Relaxed surfaces of YNiSi3 (Cmmm)

Miller indices refer to the conventional cell with roughly a = 3.9 Å, b = 20.9 Å, c = 3.9 Å. A slab's termination, or an adsorbate's site, needn't be the most stable one. Unless it was free, the lattice is the bulk crystal's, which may come from another functional.

A (131) slab with H added as an adsorbate (HNi16Si48Y16), relaxed in r2SCAN with the first 40 atoms held:
81
Lattice="11.1447 0 0 -1.4251 11.2699 0 0 0 23.9457" pbc="T T F"
Si 0.045 7.561 6.456
Si 5.618 7.561 6.456
Ni 4.138 3.752 6.692
Ni 9.71 3.752 6.692
Si 1.511 11.206 6.825
Si 7.083 11.206 6.825
Y 1.316 4.915 6.86
Y 6.888 4.915 6.86
Y 2.735 8.576 6.905
Y 8.307 8.576 6.905
Si 3.932 11.219 6.886
Si 9.504 11.219 6.886
Si 2.61 2.238 7.129
Si 8.182 2.238 7.129
Si 4.105 5.908 7.064
Si 9.678 5.908 7.064
Si 0.105 2.239 7.162
Si 5.677 2.239 7.162
Ni -0.062 9.679 7.216
Ni 5.511 9.679 7.216
Si 2.764 6.547 9.034
Si 8.336 6.547 9.034
Ni 1.395 2.664 9.055
Ni 6.968 2.664 9.055
Si 1.247 10.137 9.107
Si 4.27 10.129 9.139
Si 6.82 10.137 9.107
Si 9.842 10.129 9.139
Y 4.164 3.839 9.39
Y 9.737 3.839 9.39
Y -0.034 7.468 9.438
Y 5.538 7.468 9.438
Si -0.056 1.131 9.741
Si 5.516 1.131 9.741
Si 2.83 1.12 9.766
Si 8.402 1.12 9.766
Si 1.39 4.767 9.822
Si 6.962 4.767 9.822
Ni 2.755 8.634 9.894
Ni 8.327 8.634 9.894
Ni 4.199 1.599 11.548
Ni 9.767 1.602 11.555
Si -0.004 5.461 11.636
Si 5.563 5.471 11.632
Si 1.454 9.108 11.706
Si 4.102 9.104 11.697
Si 7.007 9.097 11.713
Si 9.687 9.109 11.693
Y 1.416 2.771 12.001
Y 6.99 2.766 12.013
Y 2.791 6.398 12.034
Y 8.363 6.392 12.06
Si 0.129 0.098 12.34
Si 2.683 0.107 12.31
Si 5.703 0.096 12.343
Si 8.252 0.102 12.314
Si 4.195 3.689 12.401
Si 9.767 3.689 12.427
Ni -0.006 7.567 12.389
Ni 5.546 7.567 12.415
Ni 1.432 0.576 14.228
Ni 7.01 0.553 14.239
Si 1.31 8.059 14.209
Si 2.87 4.352 14.346
Si 4.268 7.966 14.316
Si 6.842 7.992 14.285
Si 9.909 8.016 14.299
Si 8.426 4.327 14.398
Y 4.223 1.67 14.541
Y 9.793 1.671 14.552
Y 5.632 5.321 14.596
Y 0.084 5.35 14.639
Si 1.589 10.327 14.585
Si 4.007 10.293 14.619
Si 7.16 10.286 14.57
Si 9.583 10.311 14.627
Ni 8.388 6.494 14.763
Ni 2.701 6.492 14.92
Si 1.351 2.691 14.98
Si 6.903 2.679 14.996
H 1.672 6.145 16.008

A (131) slab with H added as an adsorbate (HNi16Si48Y16), relaxed in r2SCAN with the first 40 atoms held:
81
Lattice="11.1447 0 0 -1.4251 11.2699 0 0 0 23.9457" pbc="T T F"
Si 0.045 7.561 6.456
Si 5.618 7.561 6.456
Ni 4.138 3.752 6.692
Ni 9.71 3.752 6.692
Si 1.511 11.206 6.825
Si 7.083 11.206 6.825
Y 1.316 4.915 6.86
Y 6.888 4.915 6.86
Y 2.735 8.576 6.905
Y 8.307 8.576 6.905
Si 3.932 11.219 6.886
Si 9.504 11.219 6.886
Si 2.61 2.238 7.129
Si 8.182 2.238 7.129
Si 4.105 5.908 7.064
Si 9.678 5.908 7.064
Si 0.105 2.239 7.162
Si 5.677 2.239 7.162
Ni -0.062 9.679 7.216
Ni 5.511 9.679 7.216
Si 2.764 6.547 9.034
Si 8.336 6.547 9.034
Ni 1.395 2.664 9.055
Ni 6.968 2.664 9.055
Si 1.247 10.137 9.107
Si 4.27 10.129 9.139
Si 6.82 10.137 9.107
Si 9.842 10.129 9.139
Y 4.164 3.839 9.39
Y 9.737 3.839 9.39
Y -0.034 7.468 9.438
Y 5.538 7.468 9.438
Si -0.056 1.131 9.741
Si 5.516 1.131 9.741
Si 2.83 1.12 9.766
Si 8.402 1.12 9.766
Si 1.39 4.767 9.822
Si 6.962 4.767 9.822
Ni 2.755 8.634 9.894
Ni 8.327 8.634 9.894
Ni 9.767 1.605 11.548
Ni 4.198 1.606 11.556
Si -0.008 5.475 11.625
Si 5.569 5.473 11.624
Si 1.455 9.107 11.721
Si 4.102 9.116 11.71
Si 7.018 9.107 11.707
Si 9.693 9.12 11.678
Y 1.422 2.764 12.003
Y 6.99 2.771 12.013
Y 2.791 6.406 12.058
Y 8.365 6.4 12.052
Si 0.14 0.102 12.333
Si 2.679 0.106 12.313
Si 5.692 0.099 12.337
Si 8.262 0.103 12.321
Si 4.196 3.694 12.415
Si 9.767 3.692 12.415
Ni -0.015 7.579 12.386
Ni 5.566 7.575 12.383
Ni 1.472 0.559 14.216
Ni 7.012 0.561 14.227
Si 1.302 8.05 14.25
Si 4.343 8.009 14.296
Si 6.862 8.007 14.275
Si 9.915 8.008 14.303
Si 2.848 4.34 14.385
Si 8.426 4.333 14.382
Y 4.214 1.675 14.537
Y 9.799 1.663 14.54
Y 0.072 5.339 14.586
Y 5.642 5.33 14.583
Si 3.985 10.303 14.585
Si 7.159 10.297 14.58
Si 9.611 10.313 14.606
Ni 2.813 6.498 14.747
Ni 8.392 6.491 14.756
Si 1.34 2.675 14.977
Si 6.901 2.68 14.984
Si 1.501 10.267 15.025
H 1.483 10.147 16.528

A (131) slab with H added as an adsorbate (HNi16Si48Y16), relaxed in r2SCAN with the first 40 atoms held:
81
Lattice="11.1447 0 0 -1.4251 11.2699 0 0 0 23.9457" pbc="T T F"
Si 0.045 7.561 6.456
Si 5.618 7.561 6.456
Ni 4.138 3.752 6.692
Ni 9.71 3.752 6.692
Si 1.511 11.206 6.825
Si 7.083 11.206 6.825
Y 1.316 4.915 6.86
Y 6.888 4.915 6.86
Y 2.735 8.576 6.905
Y 8.307 8.576 6.905
Si 3.932 11.219 6.886
Si 9.504 11.219 6.886
Si 2.61 2.238 7.129
Si 8.182 2.238 7.129
Si 4.105 5.908 7.064
Si 9.678 5.908 7.064
Si 0.105 2.239 7.162
Si 5.677 2.239 7.162
Ni -0.062 9.679 7.216
Ni 5.511 9.679 7.216
Si 2.764 6.547 9.034
Si 8.336 6.547 9.034
Ni 1.395 2.664 9.055
Ni 6.968 2.664 9.055
Si 1.247 10.137 9.107
Si 4.27 10.129 9.139
Si 6.82 10.137 9.107
Si 9.842 10.129 9.139
Y 4.164 3.839 9.39
Y 9.737 3.839 9.39
Y -0.034 7.468 9.438
Y 5.538 7.468 9.438
Si -0.056 1.131 9.741
Si 5.516 1.131 9.741
Si 2.83 1.12 9.766
Si 8.402 1.12 9.766
Si 1.39 4.767 9.822
Si 6.962 4.767 9.822
Ni 2.755 8.634 9.894
Ni 8.327 8.634 9.894
Ni 4.203 1.598 11.552
Ni 9.77 1.597 11.552
Si -0.004 5.464 11.624
Si 5.563 5.46 11.63
Si 1.443 9.103 11.711
Si 4.124 9.109 11.682
Si 7.008 9.1 11.7
Si 9.69 9.107 11.683
Y 1.403 2.776 12.002
Y 6.983 2.769 12.015
Y 2.792 6.393 12.053
Y 8.361 6.389 12.052
Si 0.126 0.089 12.336
Si 2.682 0.111 12.305
Si 5.709 0.094 12.341
Si 8.254 0.101 12.309
Si 4.177 3.68 12.428
Si 9.757 3.691 12.41
Ni -0.013 7.571 12.386
Ni 5.562 7.566 12.394
Ni 1.438 0.53 14.237
Ni 7.024 0.552 14.238
Si 1.277 7.991 14.277
Si 4.352 7.987 14.323
Si 6.853 7.987 14.29
Si 9.911 7.989 14.307
Si 8.426 4.323 14.393
Si 2.872 4.357 14.402
Y 4.254 1.648 14.549
Y 9.782 1.662 14.516
Y 0.061 5.323 14.553
Y 5.649 5.314 14.586
Si 1.612 10.28 14.554
Si 4.031 10.29 14.624
Si 7.165 10.28 14.577
Si 9.573 10.288 14.62
Ni 2.813 6.495 14.785
Ni 8.393 6.479 14.764
Si 1.43 2.618 14.91
Si 6.913 2.673 14.999
H 0.27 3.243 15.791

A (131) slab with S added as an adsorbate (Ni16SSi48Y16), relaxed in r2SCAN with the first 40 atoms held:
81
Lattice="11.1447 0 0 -1.4251 11.2699 0 0 0 23.9457" pbc="T T F"
Si 0.045 7.561 6.456
Si 5.618 7.561 6.456
Ni 4.138 3.752 6.692
Ni 9.71 3.752 6.692
Si 1.511 11.206 6.825
Si 7.083 11.206 6.825
Y 1.316 4.915 6.86
Y 6.888 4.915 6.86
Y 2.735 8.576 6.905
Y 8.307 8.576 6.905
Si 3.932 11.219 6.886
Si 9.504 11.219 6.886
Si 2.61 2.238 7.129
Si 8.182 2.238 7.129
Si 4.105 5.908 7.064
Si 9.678 5.908 7.064
Si 0.105 2.239 7.162
Si 5.677 2.239 7.162
Ni -0.062 9.679 7.216
Ni 5.511 9.679 7.216
Si 2.764 6.547 9.034
Si 8.336 6.547 9.034
Ni 1.395 2.664 9.055
Ni 6.968 2.664 9.055
Si 1.247 10.137 9.107
Si 4.27 10.129 9.139
Si 6.82 10.137 9.107
Si 9.842 10.129 9.139
Y 4.164 3.839 9.39
Y 9.737 3.839 9.39
Y -0.034 7.468 9.438
Y 5.538 7.468 9.438
Si -0.056 1.131 9.741
Si 5.516 1.131 9.741
Si 2.83 1.12 9.766
Si 8.402 1.12 9.766
Si 1.39 4.767 9.822
Si 6.962 4.767 9.822
Ni 2.755 8.634 9.894
Ni 8.327 8.634 9.894
Ni 4.21 1.603 11.544
Ni 9.772 1.602 11.548
Si 0 5.469 11.628
Si 5.57 5.475 11.626
Si 1.444 9.103 11.708
Si 4.134 9.119 11.67
Si 7.005 9.112 11.695
Si 9.705 9.122 11.664
Y 1.406 2.77 12.017
Y 6.99 2.766 12.004
Y 2.791 6.405 12.049
Y 8.364 6.406 12.043
Si 2.69 0.111 12.287
Si 5.715 0.097 12.342
Si 8.27 0.11 12.316
Si 0.112 0.093 12.352
Si 4.178 3.68 12.42
Si 9.777 3.678 12.43
Ni -0.018 7.575 12.38
Ni 5.562 7.576 12.392
Ni 1.465 0.53 14.205
Ni 7.042 0.564 14.235
Si 8.372 4.358 14.29
Si 1.28 7.992 14.267
Si 4.359 7.998 14.324
Si 6.859 8.008 14.285
Si 9.924 8.006 14.311
Si 2.883 4.352 14.351
Y 4.281 1.643 14.535
Si 1.625 10.279 14.529
Y 9.812 1.701 14.622
Y 5.649 5.333 14.587
Si 4.051 10.298 14.633
Si 7.187 10.295 14.575
Si 9.601 10.305 14.643
Y 0.053 5.316 14.651
Ni 8.395 6.494 14.738
Ni 2.822 6.493 14.763
Si 1.493 2.577 15
Si 6.929 2.692 14.984
S 0.08 3.276 16.455

A (131) slab with S added as an adsorbate (Ni16SSi48Y16), relaxed in r2SCAN with the first 40 atoms held:
81
Lattice="11.1447 0 0 -1.4251 11.2699 0 0 0 23.9457" pbc="T T F"
Si 0.045 7.561 6.456
Si 5.618 7.561 6.456
Ni 4.138 3.752 6.692
Ni 9.71 3.752 6.692
Si 1.511 11.206 6.825
Si 7.083 11.206 6.825
Y 1.316 4.915 6.86
Y 6.888 4.915 6.86
Y 2.735 8.576 6.905
Y 8.307 8.576 6.905
Si 3.932 11.219 6.886
Si 9.504 11.219 6.886
Si 2.61 2.238 7.129
Si 8.182 2.238 7.129
Si 4.105 5.908 7.064
Si 9.678 5.908 7.064
Si 0.105 2.239 7.162
Si 5.677 2.239 7.162
Ni -0.062 9.679 7.216
Ni 5.511 9.679 7.216
Si 2.764 6.547 9.034
Si 8.336 6.547 9.034
Ni 1.395 2.664 9.055
Ni 6.968 2.664 9.055
Si 1.247 10.137 9.107
Si 4.27 10.129 9.139
Si 6.82 10.137 9.107
Si 9.842 10.129 9.139
Y 4.164 3.839 9.39
Y 9.737 3.839 9.39
Y -0.034 7.468 9.438
Y 5.538 7.468 9.438
Si -0.056 1.131 9.741
Si 5.516 1.131 9.741
Si 2.83 1.12 9.766
Si 8.402 1.12 9.766
Si 1.39 4.767 9.822
Si 6.962 4.767 9.822
Ni 2.755 8.634 9.894
Ni 8.327 8.634 9.894
Ni 4.216 1.596 11.563
Ni 9.77 1.598 11.556
Si 0.013 5.469 11.634
Si 5.575 5.479 11.643
Si 4.17 9.143 11.592
Si 1.468 9.109 11.714
Si 7.027 9.081 11.742
Si 9.704 9.115 11.674
Y 1.421 2.768 12.003
Y 6.993 2.765 12.018
Y 2.798 6.408 12.038
Y 8.384 6.388 12.03
Si 2.688 0.113 12.302
Si 8.264 0.097 12.333
Si 0.13 0.099 12.355
Si 5.691 0.08 12.402
Si 4.197 3.692 12.396
Si 9.772 3.689 12.416
Ni 0 7.578 12.387
Ni 5.493 7.566 12.506
Si 7.025 8.06 14.127
Ni 1.462 0.576 14.231
Si 1.36 8.012 14.232
Ni 7.045 0.569 14.262
Si 2.844 4.361 14.283
Si 9.947 8.025 14.293
Si 4.294 8.1 14.348
Si 8.453 4.331 14.385
Y 4.224 1.687 14.554
Y 9.825 1.685 14.562
Y 0.101 5.342 14.572
Si 1.608 10.307 14.564
Si 7.207 10.318 14.612
Y 5.669 5.349 14.666
Ni 8.445 6.498 14.747
Si 9.628 10.321 14.655
Si 4.016 10.376 14.737
Ni 2.823 6.491 14.935
Si 1.377 2.706 14.984
Si 6.939 2.687 15.002
S 4.471 7.089 16.303
